Relaxed structures: F-43m InP(110) on R-3m NaInSe2(10-14)

4 cells of InP(110) on 3 of NaInSe2(10-14), with [1-10] along [20-2-1]; the film is strained by +1.4% and −0.4% in the plane and −0.4% along its normal. The learned potential PET-MAD placed the film on the substrate, for up to three pairs of terminations. DFT then relaxed up to 6 Å on each side of the interface, with the rest of the substrate held and the rest of the film rigid, and the same atoms of each slab alone.

The interface (68 In, 24 Na, 44 P and 48 Se atoms), relaxed in r2SCAN+rVV10:
184
Lattice="0 8.2879 0 -11.9385 0 0 0 0 57.6" pbc="T T F"
Se -11.932 5.413 6.834
Se -7.953 5.413 6.834
Se -3.973 5.413 6.834
Na -9.943 3.137 7.047
Na -5.964 3.137 7.047
Na -1.984 3.137 7.047
Se -7.96 0.827 7.162
Se -3.981 0.827 7.162
Se -0.001 0.827 7.162
In -9.944 7.156 7.331
In -5.965 7.156 7.331
In -1.985 7.156 7.331
In -7.958 0.967 9.925
In -3.979 0.967 9.925
In 0 0.967 9.925
Na -7.959 5.081 9.866
Na -3.979 5.081 9.866
Na 0 5.081 9.866
Se -9.948 2.865 10.031
Se -5.969 2.865 10.031
Se -1.989 2.865 10.031
Se -9.949 7.309 9.982
Se -5.97 7.309 9.982
Se -1.99 7.309 9.982
Se -7.959 0.954 12.713
Se -3.98 0.954 12.713
Se 0 0.954 12.713
In -9.949 2.878 12.812
In -5.969 2.878 12.812
In -1.99 2.878 12.812
Na -9.949 7.022 12.812
Na -5.969 7.022 12.812
Na -1.99 7.022 12.812
Se -7.959 4.801 12.911
Se -3.98 4.801 12.911
Se 0 4.801 12.911
Se -9.949 2.865 15.581
Se -5.969 2.865 15.581
Se -1.99 2.865 15.581
Na -7.959 0.645 15.68
Na -3.98 0.645 15.68
Na 0 0.645 15.68
In -7.959 4.789 15.68
In -3.98 4.789 15.68
In 0 4.789 15.68
Se -9.949 6.712 15.779
Se -5.969 6.712 15.779
Se -1.99 6.712 15.779
Se -7.959 4.776 18.449
Se -3.98 4.776 18.449
Se 0 4.776 18.449
Na -9.949 2.556 18.548
Na -5.969 2.556 18.548
Na -1.99 2.556 18.548
In -9.949 6.699 18.548
In -5.969 6.699 18.548
In -1.99 6.699 18.548
Se -7.959 0.335 18.647
Se -3.98 0.335 18.647
Se 0 0.335 18.647
Se -9.949 6.687 21.317
Se -5.969 6.687 21.317
Se -1.99 6.687 21.317
In -7.959 0.322 21.416
In -3.98 0.322 21.416
In 0 0.322 21.416
Na -7.959 4.466 21.416
Na -3.98 4.466 21.416
Na 0 4.466 21.416
Se -9.949 2.246 21.515
Se -5.969 2.246 21.515
Se -1.99 2.246 21.515
Se -7.982 0.301 24.152
Se -3.933 0.321 24.187
In -1.999 2.27 24.231
Se -8.029 4.159 24.156
Se -0.031 0.339 24.26
In -9.947 2.208 24.291
In -5.971 2.231 24.272
Na -9.977 6.39 24.306
Na -5.969 6.37 24.256
Se -3.916 4.139 24.447
Na -1.984 6.352 24.457
Se -0.028 4.084 24.684
In -7.91 4.275 26.778
Se -6.054 2.256 26.939
Na -4.062 0.016 27.051
Se -6.069 6.095 27.093
Na -7.859 0.024 27.201
Na -0.091 0.059 27.229
Se -9.761 2.299 27.171
Se -9.811 6.116 27.235
In -4.162 4.215 27.268
Se -2.056 2.283 27.565
In -0.021 4.168 27.563
Se -2.038 6.079 27.593
P -4.74 0.035 29.747
P -11.125 0.035 29.873
P -4.521 4.146 29.893
P -11.033 4.161 30
In -9.676 6.293 29.994
In -9.681 2.041 30.082
In -3.215 2.001 30.095
In -3.243 6.323 30.08
In -6.291 4.177 31.733
In -6.232 0.019 31.783
P -7.779 2.087 31.789
P -7.797 6.252 31.756
In -0.265 0.023 32.125
P -1.766 2.05 32.141
In -0.42 4.166 32.136
P -1.773 6.283 32.118
P -4.89 4.174 33.943
P -4.877 0.023 33.984
In -9.197 2.11 33.969
In -9.185 6.231 33.954
P -10.652 0.022 34.101
In -3.399 2.1 34.069
P -10.697 4.174 34.053
In -3.389 6.242 34.065
In -6.287 0.028 36.087
In -0.318 0.028 36.087
P -7.78 2.1 36.087
P -1.81 2.1 36.087
In -6.287 4.172 36.087
In -0.318 4.172 36.087
P -7.78 6.244 36.087
P -1.81 6.244 36.087
P -10.764 0.028 38.159
P -4.795 0.028 38.159
In -9.272 2.1 38.159
In -3.303 2.1 38.159
P -10.764 4.172 38.159
P -4.795 4.172 38.159
In -9.272 6.244 38.159
In -3.303 6.244 38.159
In -6.287 0.028 40.231
In -0.318 0.028 40.231
P -7.78 2.1 40.231
P -1.81 2.1 40.231
In -6.287 4.172 40.231
In -0.318 4.172 40.231
P -7.78 6.244 40.231
P -1.81 6.244 40.231
P -10.764 0.028 42.303
P -4.795 0.028 42.303
In -9.272 2.1 42.303
In -3.303 2.1 42.303
P -10.764 4.172 42.303
P -4.795 4.172 42.303
In -9.272 6.244 42.303
In -3.303 6.244 42.303
In -6.287 0.028 44.375
In -0.318 0.028 44.375
P -7.78 2.1 44.375
P -1.81 2.1 44.375
In -6.287 4.172 44.375
In -0.318 4.172 44.375
P -7.78 6.244 44.375
P -1.81 6.244 44.375
In -9.293 2.104 46.409
In -3.324 2.104 46.409
In -9.293 6.248 46.409
In -3.324 6.248 46.409
P -10.794 0.031 46.47
P -4.825 0.031 46.47
P -10.794 4.175 46.47
P -4.825 4.175 46.47
P -7.785 2.103 48.496
P -1.816 2.103 48.496
P -7.785 6.247 48.496
P -1.816 6.247 48.496
In -6.303 0.032 48.592
In -0.333 0.032 48.592
In -6.303 4.175 48.592
In -0.333 4.175 48.592
In -9.691 2.106 50.133
In -3.722 2.106 50.133
In -9.691 6.25 50.133
In -3.722 6.25 50.133
P -10.933 0.032 50.792
P -4.963 0.032 50.792
P -10.933 4.176 50.792
P -4.963 4.176 50.792

The strained slab of F-43m InP(110) alone (44 In and 44 P atoms), relaxed in r2SCAN+rVV10:
88
Lattice="0 8.2879 0 -11.9385 0 0 0 0 34.56" pbc="T T F"
P -10.955 0.032 6.703
P -4.986 0.032 6.703
P -10.955 4.176 6.703
P -4.986 4.176 6.703
In -9.71 2.104 7.372
In -3.741 2.104 7.372
In -9.71 6.247 7.372
In -3.741 6.248 7.372
In -6.307 0.031 8.903
In -0.337 0.031 8.903
In -6.306 4.175 8.903
In -0.337 4.175 8.903
P -7.797 2.103 9.012
P -1.828 2.103 9.012
P -7.797 6.247 9.012
P -1.828 6.247 9.012
P -10.81 0.03 11.04
P -4.84 0.03 11.04
P -10.81 4.174 11.04
P -4.84 4.174 11.04
In -9.308 2.102 11.094
In -3.339 2.102 11.094
In -9.308 6.246 11.094
In -3.339 6.246 11.094
In -6.303 0.029 13.136
In -0.334 0.029 13.136
P -7.796 2.101 13.136
P -1.827 2.101 13.136
In -6.303 4.173 13.136
In -0.334 4.173 13.136
P -7.796 6.245 13.136
P -1.827 6.245 13.136
P -10.78 0.029 15.208
P -4.811 0.029 15.208
In -9.288 2.101 15.208
In -3.319 2.101 15.208
P -10.78 4.173 15.208
P -4.811 4.173 15.208
In -9.288 6.245 15.208
In -3.319 6.245 15.208
In -6.303 0.029 17.28
In -0.334 0.029 17.28
P -7.796 2.101 17.28
P -1.827 2.101 17.28
In -6.303 4.173 17.28
In -0.334 4.173 17.28
P -7.796 6.245 17.28
P -1.827 6.245 17.28
P -10.78 0.029 19.352
P -4.811 0.029 19.352
In -9.288 2.101 19.352
In -3.319 2.101 19.352
P -10.78 4.173 19.352
P -4.811 4.173 19.352
In -9.288 6.245 19.352
In -3.319 6.245 19.352
In -6.303 0.029 21.424
In -0.334 0.029 21.424
P -7.796 2.101 21.424
P -1.827 2.101 21.424
In -6.303 4.173 21.424
In -0.334 4.173 21.424
P -7.796 6.245 21.424
P -1.827 6.245 21.424
P -10.81 0.032 23.519
P -4.841 0.032 23.519
In -9.309 2.105 23.459
In -3.34 2.105 23.459
P -10.81 4.176 23.519
P -4.841 4.176 23.519
In -9.309 6.249 23.459
In -3.34 6.249 23.459
P -7.801 2.104 25.546
P -1.832 2.104 25.546
P -7.801 6.248 25.546
P -1.832 6.248 25.546
In -6.319 0.033 25.642
In -0.349 0.033 25.642
In -6.319 4.176 25.642
In -0.349 4.176 25.642
In -9.707 2.107 27.183
In -3.738 2.107 27.183
In -9.707 6.25 27.183
In -3.738 6.25 27.183
P -10.949 0.033 27.842
P -4.979 0.033 27.842
P -10.949 4.177 27.842
P -4.979 4.177 27.842
